Relaxed point defects in Ca2Ge3O8 (C2/m)

Each is one defect in a periodic cell, named by the atoms that it adds and removes. Nearby atoms may have rearranged, and its site needn't be the most stable one. Unless it was free, the lattice is the bulk crystal's, which may come from another functional.

O in place of one Ge atom (Ca12Ge17O49, charge -4), loosely relaxed in r2SCAN:
78
Lattice="3.3723 0 -9.2433 5.5714 8.82 -0.0125 5.5714 -8.82 -0.0125" pbc="T T T"
Ge 8.915 2.909 -9.252
Ge 3.458 -0.138 -9.204
Ge 8.993 -2.851 -9.147
O 7.612 -1.585 -8.756
O 13.172 -1.312 -8.818
O 13.364 1.262 -8.828
O 7.646 1.615 -8.764
O 7.607 4.179 -8.778
O 7.805 -4.16 -8.607
Ca 5.432 2.862 -8.4
Ca 5.622 -2.992 -8.346
Ca 11.181 -0.004 -8.342
O 8.69 -6.673 -8.016
O 3.96 -0.443 -7.471
O 9.495 -2.467 -7.426
O 9.295 2.925 -7.379
O 9.299 5.759 -7.155
O 6.423 -5.593 -7.07
Ge 8.13 -5.133 -6.986
O 9.334 0.106 -7.048
Ge 8.068 -1.337 -6.906
Ge 8.091 1.436 -6.918
Ge 8.056 4.446 -6.95
Ge 8.099 7.239 -6.949
O 6.836 5.806 -6.799
O 9.894 -5.196 -6.661
O 6.854 0.112 -6.715
O 12.352 -0.303 -6.467
O 6.879 2.913 -6.482
O 6.645 -2.516 -6.429
Ca 10.512 -3.099 -5.549
Ca 4.934 0.026 -5.462
Ca 10.624 2.942 -5.414
O 8.2 -4.307 -5.211
O 8.541 -1.677 -5.074
O 3.013 -1.383 -5.117
O 8.568 1.667 -5.076
O 8.527 4.231 -5.113
O 3.032 1.231 -4.93
Ge 7.134 -2.911 -4.698
Ge 1.742 0 -4.704
Ge 7.268 2.932 -4.596
O 11.527 -1.363 -4.161
O 5.829 -4.214 -4.065
O 5.902 -1.597 -4.061
O 11.528 1.278 -4.144
O 5.995 1.629 -4.113
O 5.973 4.217 -4.105
Ca 3.858 2.966 -3.995
Ca 9.516 -0.043 -3.918
Ca 3.882 -2.943 -3.831
O 7.609 -2.966 -2.781
O 2.059 -0.074 -2.762
O 7.675 2.934 -2.709
O 7.628 -5.88 -2.512
O 7.684 0.004 -2.537
O 7.652 5.812 -2.529
Ge 6.412 7.23 -2.384
Ge 6.413 -7.32 -2.325
Ge 6.384 -4.483 -2.28
Ge 6.423 -1.381 -2.31
Ge 6.443 1.383 -2.31
Ge 6.398 4.464 -2.302
O 5.194 0.022 -2.08
O 5.144 5.833 -2.132
O 5.169 -5.91 -2.04
O 10.75 -0.039 -1.892
O 5.173 2.908 -1.884
O 5.161 -2.928 -1.798
Ca 8.907 -2.968 -0.772
Ca 3.348 -0.026 -0.796
O 1.31 -1.43 -0.576
Ca 8.943 3.002 -0.594
O 6.884 -4.21 -0.477
O 6.909 -1.587 -0.542
O 1.358 1.185 -0.535
O 6.887 1.632 -0.486
O 6.835 4.225 -0.491

O in place of one Ge atom (Ca12Ge17O49, charge -6), loosely relaxed in r2SCAN:
78
Lattice="3.3723 0 -9.2433 5.5714 8.82 -0.0125 5.5714 -8.82 -0.0125" pbc="T T T"
Ge 14.409 -0.028 -9.234
Ge 8.898 2.909 -9.247
Ge 8.994 -2.837 -9.148
O 7.639 -1.523 -8.763
O 13.228 -1.546 -8.755
O 7.597 1.645 -8.741
O 7.627 4.202 -8.741
O 7.796 -4.055 -8.529
Ca 5.632 -2.963 -8.385
Ca 11.163 -0.118 -8.361
Ca 5.346 2.861 -8.315
O 8.771 -6.432 -8.178
O 3.874 -0.35 -7.49
O 9.552 -2.407 -7.439
O 9.307 2.919 -7.368
O 9.365 5.74 -7.082
O 6.503 -5.601 -6.993
Ge 8.259 -5.228 -6.989
O 9.321 0.132 -7.032
Ge 8.076 -1.316 -6.91
Ge 8.081 1.454 -6.904
Ge 8.09 4.443 -6.916
Ge 8.121 7.215 -6.948
O 6.843 0.132 -6.708
O 6.878 5.775 -6.682
O 12.364 -0.323 -6.473
O 6.91 2.918 -6.452
O 10.005 -5.162 -6.409
O 6.632 -2.459 -6.444
Ca 10.515 -3.079 -5.512
Ca 4.921 0.049 -5.486
Ca 10.653 2.943 -5.421
O 8.209 -4.259 -5.184
O 8.533 -1.647 -5.078
O 3.055 -1.367 -5.119
O 8.57 1.659 -5.054
O 8.568 4.205 -5.075
O 3.037 1.254 -4.955
Ge 7.12 -2.9 -4.723
Ge 1.761 -0.003 -4.719
Ge 7.283 2.93 -4.56
O 11.591 -1.388 -4.174
O 11.549 1.274 -4.185
O 5.814 -4.196 -4.08
O 5.87 -1.595 -4.085
O 5.979 1.642 -4.102
O 6.026 4.24 -4.071
Ca 3.888 3.001 -4.032
Ca 9.525 -0.038 -3.913
Ca 3.873 -2.942 -3.826
O 7.588 -2.948 -2.799
O 2.115 -0.053 -2.789
O 7.669 2.909 -2.675
O 7.629 -5.864 -2.552
O 7.64 -0.008 -2.597
O 7.687 5.825 -2.468
Ge 6.414 -7.322 -2.356
Ge 6.43 7.253 -2.358
Ge 6.372 -4.488 -2.293
Ge 6.396 -1.379 -2.335
Ge 6.436 1.381 -2.287
Ge 6.438 4.461 -2.265
O 5.163 -5.908 -2.094
O 5.161 0.017 -2.085
O 5.171 5.826 -2.14
O 10.822 -0.098 -2.03
O 5.149 2.94 -1.878
O 5.148 -2.932 -1.808
Ca 8.918 -3.012 -0.817
Ca 3.291 0.012 -0.779
O 6.906 -1.608 -0.586
O 1.283 -1.373 -0.551
O 1.297 1.204 -0.573
O 6.882 -4.208 -0.488
O 6.789 1.597 -0.464
O 6.843 4.21 -0.458
Ca 9.115 2.868 -0.333
O 9.463 0.795 -0.174

O in place of one Ge atom (Ca12Ge17O49, charge +3, atomic moments summing to 0.8 μB), loosely relaxed in r2SCAN:
78
Lattice="3.3723 0 -9.2433 5.5714 8.82 -0.0125 5.5714 -8.82 -0.0125" pbc="T T T"
O 13.742 -0.001 -9.212
O 7.64 -4.226 -8.793
O 13.049 -1.117 -8.844
O 13.049 1.114 -8.844
O 7.641 4.221 -8.794
O 7.691 -1.618 -8.723
O 7.691 1.613 -8.724
Ca 5.623 -2.835 -8.551
Ca 5.622 2.829 -8.551
Ca 10.926 -0.001 -8.386
O 9.331 -2.967 -7.409
O 9.331 2.962 -7.41
O 9.339 -5.964 -7.261
O 9.339 5.959 -7.262
O 3.707 -0.002 -7.193
Ge 8.093 -4.542 -7.022
Ge 8.093 4.538 -7.022
O 6.874 -6.015 -6.913
Ge 8.047 -1.414 -6.895
O 9.299 -0.002 -6.936
Ge 8.048 1.41 -6.896
O 6.874 6.009 -6.915
Ge 8.187 -7.32 -6.82
Ge 8.186 7.316 -6.821
O 6.823 -0.002 -6.697
O 6.823 -3.053 -6.517
O 12.451 -0.003 -6.505
O 6.823 3.049 -6.519
Ca 10.624 -2.987 -5.505
Ca 10.623 2.983 -5.505
O 8.535 -4.377 -5.212
Ca 5.101 -0.003 -5.222
O 8.535 4.373 -5.213
O 8.524 -1.779 -5.136
O 8.524 1.774 -5.136
O 2.984 -1.32 -5.017
O 2.984 1.313 -5.017
Ge 7.264 -3.092 -4.643
Ge 1.691 -0.003 -4.622
Ge 7.264 3.088 -4.645
O 11.541 -1.324 -4.232
O 11.542 1.319 -4.233
O 6.01 -1.782 -4.144
Ca 9.429 -0.002 -4.104
O 6.011 1.777 -4.145
O 6.011 4.389 -4.05
O 6.012 -4.394 -4.05
Ca 3.894 -2.981 -3.753
Ca 3.894 2.975 -3.754
O 7.708 -3.062 -2.767
O 2.054 -0.002 -2.754
O 7.709 3.058 -2.77
O 7.744 -0.003 -2.581
Ge 6.339 -7.34 -2.429
Ge 6.518 -1.417 -2.392
O 5.273 -0.002 -2.386
Ge 6.519 1.413 -2.394
Ge 6.339 7.334 -2.428
O 7.664 -6.062 -2.27
O 7.664 6.057 -2.271
Ge 6.432 -4.557 -2.239
Ge 6.432 4.553 -2.24
O 10.754 -0.002 -2.124
O 5.202 -5.981 -1.987
O 5.202 5.976 -1.987
O 5.207 -2.992 -1.861
O 5.208 2.987 -1.862
Ca 3.733 -0.003 -0.893
Ca 8.883 -2.967 -0.768
Ca 8.883 2.963 -0.769
O 6.854 -1.62 -0.563
O 6.855 1.616 -0.565
O 6.879 -4.258 -0.46
O 6.879 4.253 -0.461
O 1.496 -0.669 -0.383
O 1.497 0.658 -0.382
Ge 5.584 -2.945 -0.013
Ge 5.584 2.939 -0.014

O in place of one Ge atom (Ca12Ge17O49, charge +1, atomic moments summing to 0.9 μB), loosely relaxed in r2SCAN:
78
Lattice="3.3723 0 -9.2433 5.5714 8.82 -0.0125 5.5714 -8.82 -0.0125" pbc="T T T"
Ge 8.954 -2.933 -9.252
O 13.72 -0.004 -9.262
Ge 8.955 2.928 -9.252
O 7.634 -4.205 -8.79
O 13.056 -1.16 -8.755
O 13.055 1.157 -8.753
O 7.634 4.2 -8.79
O 7.688 -1.602 -8.732
O 7.689 1.597 -8.732
Ca 5.582 -2.771 -8.588
Ca 5.582 2.767 -8.588
Ca 10.97 -0.002 -8.387
O 9.329 -2.947 -7.397
O 9.329 2.943 -7.397
O 9.343 -5.93 -7.253
O 9.343 5.925 -7.254
O 3.752 -0.003 -7.192
Ge 8.087 -4.541 -7.011
O 9.307 -0.002 -6.959
Ge 8.088 4.536 -7.012
Ge 8.204 -7.346 -6.879
O 6.884 -5.991 -6.896
Ge 8.052 -1.414 -6.901
Ge 8.052 1.409 -6.901
O 6.884 5.986 -6.897
Ge 8.203 7.341 -6.878
O 6.831 -0.002 -6.693
O 6.824 -3.017 -6.519
O 12.431 -0.003 -6.49
O 6.825 3.012 -6.52
Ca 10.647 -2.962 -5.483
Ca 10.647 2.957 -5.483
Ca 5.06 -0.002 -5.251
O 8.531 -4.347 -5.197
O 8.531 4.342 -5.197
O 8.528 -1.756 -5.131
O 2.987 -1.334 -5.051
O 2.987 1.329 -5.051
O 8.528 1.752 -5.131
Ge 7.26 -3.062 -4.639
Ge 1.692 -0.002 -4.633
Ge 7.26 3.057 -4.639
O 11.562 -1.335 -4.184
O 11.562 1.33 -4.185
O 6.002 -4.367 -4.053
O 5.999 -1.757 -4.14
Ca 9.451 -0.002 -4.082
O 5.999 1.752 -4.14
O 6.002 4.362 -4.053
Ca 3.887 -2.964 -3.777
Ca 3.887 2.96 -3.777
O 7.703 -3.033 -2.762
O 2.123 -0.002 -2.822
O 7.702 3.029 -2.762
O 7.723 -0.002 -2.58
Ge 6.496 -1.411 -2.376
Ge 6.495 1.406 -2.376
Ge 6.394 -7.38 -2.34
O 7.688 -6.01 -2.283
O 5.25 -0.003 -2.321
O 7.688 6.005 -2.283
Ge 6.393 7.375 -2.34
Ge 6.44 -4.567 -2.243
O 10.722 -0.002 -2.176
Ge 6.44 4.562 -2.243
O 5.229 -5.98 -1.967
O 5.228 5.976 -1.967
O 5.21 -2.974 -1.865
O 5.21 2.969 -1.865
Ca 3.597 -0.002 -0.903
Ca 8.898 -2.954 -0.751
Ca 8.898 2.949 -0.752
O 6.878 -4.246 -0.454
O 6.862 -1.622 -0.549
O 1.439 -0.75 -0.542
O 1.438 0.745 -0.541
O 6.862 1.617 -0.549
O 6.879 4.24 -0.454

O in place of one Ge atom (Ca12Ge17O49, charge -1, atomic moments summing to 0.9 μB), loosely relaxed in r2SCAN:
78
Lattice="3.3723 0 -9.2433 5.5714 8.82 -0.0125 5.5714 -8.82 -0.0125" pbc="T T T"
Ge 8.963 -2.881 -9.254
Ge 8.955 2.914 -9.25
Ge 3.498 -0.105 -9.173
O 7.639 -4.132 -8.828
O 13.201 -1.237 -8.798
O 7.667 1.609 -8.761
O 7.648 4.19 -8.779
O 7.826 -7.387 -8.674
O 7.681 -1.591 -8.724
Ca 5.628 2.923 -8.554
Ca 5.526 -2.911 -8.434
Ca 11.21 0.023 -8.395
O 9.329 -2.952 -7.381
O 3.972 -0.392 -7.436
O 9.307 2.899 -7.372
O 8.162 -6.966 -7.337
O 9.139 -5.891 -7.349
O 9.356 0.009 -7.094
O 9.305 5.786 -7.124
O 6.531 -5.497 -6.985
Ge 7.971 -4.379 -6.994
Ge 8.09 -1.348 -6.913
Ge 8.092 1.388 -6.934
Ge 8.065 4.455 -6.95
Ge 8.099 7.27 -6.925
O 6.829 5.819 -6.835
O 6.855 0.026 -6.721
O 6.83 -2.841 -6.485
O 12.339 -0.276 -6.454
O 6.81 2.912 -6.505
Ca 10.658 -2.899 -5.418
Ca 4.939 0.027 -5.402
Ca 10.594 2.919 -5.368
O 8.499 -4.272 -5.208
O 8.572 -1.657 -5.117
O 2.988 -1.373 -5.094
O 8.538 1.636 -5.124
O 8.512 4.21 -5.131
O 3.062 1.239 -4.89
Ge 1.746 0.041 -4.683
Ge 7.268 -2.931 -4.611
Ge 7.24 2.921 -4.625
O 5.991 -4.251 -4.108
O 5.997 -1.633 -4.118
O 11.524 -1.286 -4.116
O 11.542 1.305 -4.123
O 5.99 1.626 -4.113
O 5.948 4.221 -4.133
Ca 3.915 -2.963 -3.877
Ca 9.509 0.002 -3.859
Ca 3.858 2.922 -3.846
O 7.688 -2.96 -2.754
O 7.663 2.939 -2.753
O 2.051 -0.038 -2.722
O 7.693 -0.001 -2.5
O 7.67 5.825 -2.547
O 7.664 -5.898 -2.414
Ge 6.449 7.242 -2.37
Ge 6.415 -7.313 -2.296
Ge 6.425 -4.502 -2.291
Ge 6.44 -1.379 -2.318
Ge 6.439 1.381 -2.316
Ge 6.402 4.478 -2.325
O 5.179 -5.883 -2.091
O 5.2 -0.001 -2.117
O 5.166 5.867 -2.141
O 5.203 -2.905 -1.88
O 5.189 2.907 -1.871
O 10.734 0.06 -1.811
Ca 3.375 -0.024 -0.798
Ca 8.906 3.011 -0.764
Ca 8.951 -2.919 -0.747
O 1.328 -1.379 -0.575
O 6.864 -4.209 -0.49
O 6.891 -1.608 -0.498
O 1.341 1.243 -0.453
O 6.905 1.64 -0.497
O 6.845 4.24 -0.507

O in place of one Ge atom (Ca12Ge17O49, charge -3, atomic moments summing to 0.9 μB), loosely relaxed in r2SCAN:
78
Lattice="3.3723 0 -9.2433 5.5714 8.82 -0.0125 5.5714 -8.82 -0.0125" pbc="T T T"
Ge 8.922 2.914 -9.252
Ge 8.999 -2.865 -9.159
Ge 3.507 -0.197 -9.223
O 7.603 -1.623 -8.763
O 13.174 -1.282 -8.83
O 13.394 1.299 -8.752
O 7.648 1.621 -8.771
O 7.619 4.19 -8.781
O 7.845 -4.228 -8.634
Ca 5.524 2.903 -8.435
Ca 5.612 -2.999 -8.333
Ca 11.125 -0.045 -8.349
O 8.578 -6.89 -7.771
O 3.98 -0.477 -7.486
O 9.486 -2.48 -7.429
O 9.293 2.922 -7.379
O 9.32 0.101 -7.054
O 9.298 5.763 -7.141
O 6.424 -5.527 -7.047
Ge 8.094 -4.985 -6.919
Ge 8.069 -1.344 -6.909
Ge 8.083 1.435 -6.92
Ge 8.06 4.445 -6.946
Ge 8.097 7.244 -6.944
O 9.849 -5.21 -6.753
O 6.84 5.812 -6.811
O 6.847 0.099 -6.736
O 12.35 -0.295 -6.49
O 6.869 2.914 -6.489
O 6.684 -2.557 -6.431
Ca 10.535 -3.069 -5.542
Ca 4.945 0.028 -5.468
Ca 10.609 2.943 -5.406
O 8.257 -4.278 -5.168
O 8.55 -1.659 -5.073
O 3.009 -1.361 -5.113
O 8.552 1.66 -5.08
O 8.515 4.228 -5.112
O 3.01 1.263 -4.999
Ge 7.298 -8.804 -4.735
Ge 7.15 -2.889 -4.68
Ge 7.256 2.927 -4.603
O 11.533 -1.346 -4.172
O 5.856 -4.219 -4.07
O 5.905 -1.591 -4.07
O 11.523 1.284 -4.141
O 5.98 1.625 -4.115
O 5.952 4.21 -4.118
Ca 3.857 2.946 -3.954
Ca 3.894 -2.944 -3.852
Ca 9.508 -0.031 -3.904
O 7.615 -2.952 -2.781
O 2.064 -0.047 -2.769
O 7.665 2.932 -2.72
O 7.652 5.801 -2.562
O 7.625 -5.888 -2.494
O 7.676 0.008 -2.53
Ge 6.433 7.223 -2.409
Ge 6.412 -7.323 -2.318
Ge 6.383 -4.481 -2.279
Ge 6.42 -1.383 -2.313
Ge 6.437 1.385 -2.311
Ge 6.391 4.459 -2.317
O 5.193 0.02 -2.08
O 5.155 5.845 -2.146
O 5.169 -5.916 -2.024
O 10.753 -0.023 -1.867
O 5.17 2.91 -1.881
O 5.158 -2.947 -1.804
Ca 8.916 -2.956 -0.785
Ca 3.356 -0.031 -0.786
O 1.345 -1.45 -0.606
Ca 8.891 3.026 -0.649
O 6.903 -4.209 -0.486
O 6.898 -1.595 -0.546
O 1.332 1.202 -0.491
O 6.894 1.633 -0.484
O 6.837 4.237 -0.5

O in place of one Ge atom (Ca12Ge17O49, charge -5, atomic moments summing to 0.9 μB), loosely relaxed in r2SCAN:
78
Lattice="3.3723 0 -9.2433 5.5714 8.82 -0.0125 5.5714 -8.82 -0.0125" pbc="T T T"
Ge 8.9 2.908 -9.253
Ge 9.003 -2.842 -9.154
Ge 8.913 8.735 -9.212
O 13.074 1.039 -9.138
O 7.621 -1.569 -8.768
O 13.195 -1.46 -8.784
O 7.615 1.629 -8.756
O 7.612 4.188 -8.757
O 7.829 -4.14 -8.599
Ca 5.62 -2.981 -8.361
Ca 11.215 -0.042 -8.377
Ca 5.416 2.877 -8.37
O 8.841 -6.589 -7.845
O 3.925 -0.43 -7.482
O 9.52 -2.435 -7.438
O 9.299 2.914 -7.379
O 6.45 -5.542 -7.064
O 9.335 0.117 -7.057
O 9.335 5.735 -7.108
Ge 8.184 -5.129 -6.976
Ge 8.08 -1.328 -6.916
Ge 8.091 1.438 -6.915
Ge 8.074 4.435 -6.928
Ge 8.111 7.218 -6.948
O 6.854 0.113 -6.715
O 6.864 5.783 -6.728
O 9.976 -5.068 -6.583
O 12.361 -0.317 -6.465
O 6.894 2.904 -6.467
O 6.656 -2.501 -6.445
Ca 10.53 -3.06 -5.529
Ca 4.921 0.038 -5.485
Ca 10.647 2.942 -5.433
O 8.196 -4.303 -5.189
O 8.541 -1.668 -5.079
O 3.034 -1.377 -5.113
O 8.573 1.657 -5.068
O 8.549 4.207 -5.091
O 3.041 1.237 -4.913
Ge 7.128 -2.904 -4.714
Ge 1.752 -0.004 -4.706
Ge 7.277 2.922 -4.579
O 11.558 -1.372 -4.165
O 11.537 1.279 -4.161
O 5.821 -4.203 -4.079
O 5.889 -1.593 -4.081
O 5.986 1.632 -4.11
O 5.997 4.223 -4.096
Ca 3.871 2.984 -3.997
Ca 9.52 -0.042 -3.917
Ca 3.875 -2.945 -3.829
O 7.599 -2.958 -2.799
O 2.075 -0.062 -2.765
O 7.666 2.921 -2.691
O 7.663 0.003 -2.56
O 7.622 -5.875 -2.53
O 7.664 5.822 -2.498
Ge 6.409 7.246 -2.365
Ge 6.401 -7.322 -2.333
Ge 6.376 -4.487 -2.294
Ge 6.409 -1.378 -2.327
Ge 6.429 1.38 -2.3
Ge 6.414 4.465 -2.291
O 5.159 -5.902 -2.069
O 5.17 0.015 -2.084
O 5.149 5.825 -2.148
O 10.771 -0.087 -1.964
O 5.152 2.921 -1.886
O 5.161 -2.926 -1.81
Ca 8.911 -2.997 -0.805
Ca 3.306 -0.011 -0.782
O 6.912 -1.597 -0.569
O 1.283 -1.394 -0.559
O 6.887 -4.212 -0.493
O 1.302 1.209 -0.541
O 6.828 1.618 -0.481
Ca 8.98 2.951 -0.508
O 6.827 4.221 -0.48

Ca in place of one O atom (Ca13Ge18O47, charge +2), loosely relaxed in r2SCAN:
78
Lattice="3.3723 0 -9.2433 5.5714 8.82 -0.0125 5.5714 -8.82 -0.0125" pbc="T T T"
Ge 3.417 0.028 -9.233
O 7.688 -4.319 -8.77
O 7.658 -1.704 -8.775
O 13.265 -1.246 -8.815
O 7.659 1.59 -8.767
O 7.686 4.152 -8.829
O 13.257 1.307 -8.678
Ca 5.589 -2.984 -8.506
Ca 11.136 0.018 -8.521
Ca 5.547 2.884 -8.454
O 9.355 -3 -7.42
O 3.827 -0.123 -7.401
O 9.347 2.893 -7.409
O 9.362 -0.023 -7.126
O 9.363 5.835 -7.112
Ge 8.137 -1.419 -6.986
Ge 8.103 1.349 -6.969
Ge 8.134 4.416 -7.005
O 6.875 5.773 -6.99
Ge 8.109 7.233 -7.004
Ge 8.029 -7.285 -6.859
O 9.367 -5.9 -6.925
Ge 8.099 -4.494 -6.947
O 6.877 -0.057 -6.84
O 6.818 -5.807 -6.737
O 6.885 -2.973 -6.519
O 12.175 -0.471 -6.518
O 6.832 2.911 -6.545
Ca 10.736 -2.891 -5.588
Ca 5.162 -0.184 -5.524
Ca 10.559 2.949 -5.404
O 8.565 -1.69 -5.167
O 2.996 -1.237 -5.154
O 8.478 1.621 -5.157
O 8.462 4.235 -5.161
O 8.568 -4.275 -5.063
Ge 12.675 -0.146 -4.759
Ge 7.238 -2.938 -4.666
Ge 7.181 2.925 -4.692
Ca 3.632 2.363 -4.428
O 11.536 1.254 -4.253
O 5.968 -4.236 -4.154
O 5.862 1.615 -4.22
O 5.978 -1.678 -4.133
O 11.494 -1.403 -4.052
O 5.892 4.267 -4.094
Ca 3.878 -2.936 -3.912
Ca 9.428 -0.011 -3.9
Ca 9.38 -4.323 -2.914
O 2.133 0.097 -2.891
O 7.621 2.901 -2.833
O 7.677 -5.875 -2.679
O 7.671 -2.919 -2.747
O 7.62 -0.004 -2.554
O 7.683 5.886 -2.5
Ge 6.446 -7.323 -2.402
Ge 6.334 -4.528 -2.354
Ge 6.344 1.357 -2.391
Ge 6.406 -1.399 -2.325
Ge 6.552 4.449 -2.311
Ge 6.388 7.236 -2.264
O 5.175 -5.958 -2.221
O 5.13 -0.046 -2.2
O 5.164 -2.996 -1.912
O 10.777 -0.003 -1.909
O 5.141 2.885 -1.927
O 5.205 5.832 -1.94
Ca 3.369 -0.03 -0.794
Ca 8.951 2.855 -0.81
O 6.852 -4.304 -0.567
O 1.307 1.319 -0.565
O 6.836 1.591 -0.589
O 6.814 -1.663 -0.517
O 1.344 -1.275 -0.521
O 6.913 4.151 -0.529
Ca 8.814 -2.893 -0.4
Ge 5.575 2.863 -0.052
Ge 5.543 -2.996 -0.047

Ca in place of one O atom (Ca13Ge18O47, charge +4), loosely relaxed in r2SCAN:
78
Lattice="3.3723 0 -9.2433 5.5714 8.82 -0.0125 5.5714 -8.82 -0.0125" pbc="T T T"
O 13.337 -1.271 -8.777
O 13.34 1.326 -8.752
O 7.742 1.633 -8.754
O 7.731 -4.223 -8.749
O 7.67 -1.603 -8.716
O 7.686 4.219 -8.732
Ca 5.634 -2.987 -8.586
Ca 11.241 0.002 -8.573
Ca 5.602 2.977 -8.494
O 9.482 -2.966 -7.428
O 9.455 3.027 -7.444
O 3.914 0.028 -7.341
O 9.266 -0.001 -7.2
Ge 8.257 4.686 -7.062
O 9.491 5.994 -7.081
O 9.423 -5.845 -7.029
Ge 8.133 -4.521 -6.954
Ge 8.352 -1.592 -7.03
Ge 8.38 1.581 -7.013
Ge 8.177 7.362 -6.957
Ge 8.177 -7.247 -6.941
O 6.929 5.945 -6.86
O 6.9 -5.871 -6.776
O 6.846 -2.824 -6.572
O 12.454 0.027 -6.58
O 6.685 2.204 -6.49
Ca 5.856 0.02 -5.951
Ca 10.763 -2.978 -5.428
Ca 10.693 2.944 -5.402
O 8.381 4.123 -5.34
O 8.54 -4.047 -5.198
O 8.299 -1.382 -5.228
O 8.642 1.602 -5.169
O 2.888 -1.317 -5.106
O 2.92 1.31 -5.104
Ge 7.173 -2.844 -4.698
Ge 12.679 0.003 -4.728
Ge 7.204 2.77 -4.71
O 5.96 -4.174 -4.195
O 5.848 -1.53 -4.151
O 11.478 -1.29 -4.161
O 5.963 4.103 -4.24
O 11.505 1.296 -4.149
O 5.929 1.443 -4.104
Ca 3.835 -3.133 -3.981
Ca 3.853 3.099 -3.972
Ca 4.147 -0.018 -3.769
Ca 9.479 0.001 -3.812
O 7.639 -2.859 -2.851
O 7.66 2.876 -2.857
O 2.104 -0.012 -2.799
O 7.667 -5.872 -2.596
O 7.649 5.859 -2.611
O 7.684 -0.023 -2.467
Ge 6.433 -4.489 -2.395
Ge 6.426 4.458 -2.425
Ge 6.422 -7.246 -2.341
Ge 6.465 -1.413 -2.287
Ge 6.49 1.385 -2.276
Ge 6.41 7.24 -2.344
O 5.177 -5.853 -2.213
O 5.167 5.832 -2.246
O 5.173 -2.908 -1.921
O 5.251 -0.012 -1.905
O 10.797 0.012 -1.894
O 5.186 2.888 -1.939
Ca 8.981 -2.923 -0.814
Ca 8.991 2.943 -0.809
Ca 3.332 0.023 -0.702
O 6.899 -4.251 -0.602
O 6.859 4.25 -0.615
O 6.904 -1.682 -0.494
O 1.338 -1.305 -0.543
O 1.349 1.325 -0.53
O 6.937 1.687 -0.503
Ge 5.629 -2.983 -0.088
Ge 5.615 2.96 -0.099
Ge 0.075 0.022 -0.02

Ca in place of one O atom (Ca13Ge18O47, charge -2), loosely relaxed in r2SCAN:
78
Lattice="3.3723 0 -9.2433 5.5714 8.82 -0.0125 5.5714 -8.82 -0.0125" pbc="T T T"
O 12.697 -1.358 -8.988
O 12.699 1.351 -8.986
O 7.708 -4.214 -8.736
O 7.544 -1.58 -8.698
O 7.543 1.569 -8.697
O 7.709 4.203 -8.734
Ca 5.624 -3.112 -8.519
Ca 5.627 3.099 -8.519
Ca 11.036 -0.004 -8.391
Ca 5.051 -0.01 -8.132
O 9.36 -2.779 -7.417
O 9.359 2.764 -7.416
O 9.236 -0.005 -7.074
O 9.625 -5.523 -6.975
O 9.636 5.502 -6.968
Ge 8.367 -7.251 -6.892
Ge 8.212 -4.421 -6.918
Ge 8.049 -1.392 -6.893
Ge 8.047 1.382 -6.892
Ge 8.216 4.413 -6.916
Ge 8.351 7.255 -6.888
O 7.075 -5.855 -6.703
O 7.076 5.843 -6.702
O 6.746 -0.006 -6.592
O 6.894 -2.943 -6.5
O 6.892 2.933 -6.5
O 12.377 -0.024 -6.431
Ca 10.724 -2.908 -5.485
Ca 10.722 2.902 -5.486
O 8.603 -4.131 -5.088
O 8.527 -1.614 -5.104
O 8.524 1.602 -5.103
O 8.601 4.119 -5.085
Ca 4.893 -0.006 -5.007
O 2.977 -1.328 -4.928
O 2.975 1.318 -4.934
Ge 7.272 -2.95 -4.627
Ge 12.805 -0.006 -4.649
Ge 7.268 2.938 -4.628
O 5.958 -1.72 -4.166
O 5.955 1.709 -4.165
O 5.99 -4.269 -4.144
O 11.539 -1.333 -4.093
O 11.539 1.32 -4.098
O 5.987 4.258 -4.144
Ca 3.906 -3.038 -3.905
Ca 9.526 -0.005 -3.867
Ca 3.904 3.027 -3.903
O 7.633 -2.897 -2.76
O 2.091 -0.004 -2.774
O 7.629 2.886 -2.76
O 7.674 -5.776 -2.573
O 7.638 -0.005 -2.589
O 7.675 5.764 -2.571
Ge 6.422 -1.399 -2.387
O 5.144 -0.007 -2.446
Ge 6.419 1.388 -2.387
Ge 6.496 -7.279 -2.276
Ge 6.387 -4.487 -2.324
Ge 6.387 4.476 -2.323
Ge 6.496 7.266 -2.274
O 5.213 -5.898 -2.086
O 5.213 5.885 -2.083
O 5.102 -2.968 -1.904
O 10.794 -0.005 -1.937
O 5.1 2.955 -1.903
Ca 3.515 -0.005 -1.013
Ca 8.921 -3.058 -0.865
Ca 8.921 3.048 -0.869
O 6.659 -1.52 -0.578
O 1.646 -1.443 -0.597
O 1.646 1.43 -0.597
O 6.656 1.509 -0.578
O 6.835 -4.146 -0.525
O 6.835 4.133 -0.525
Ge 5.515 -2.863 -0.031
Ge 10.504 -0.004 -0.03
Ge 5.514 2.852 -0.03
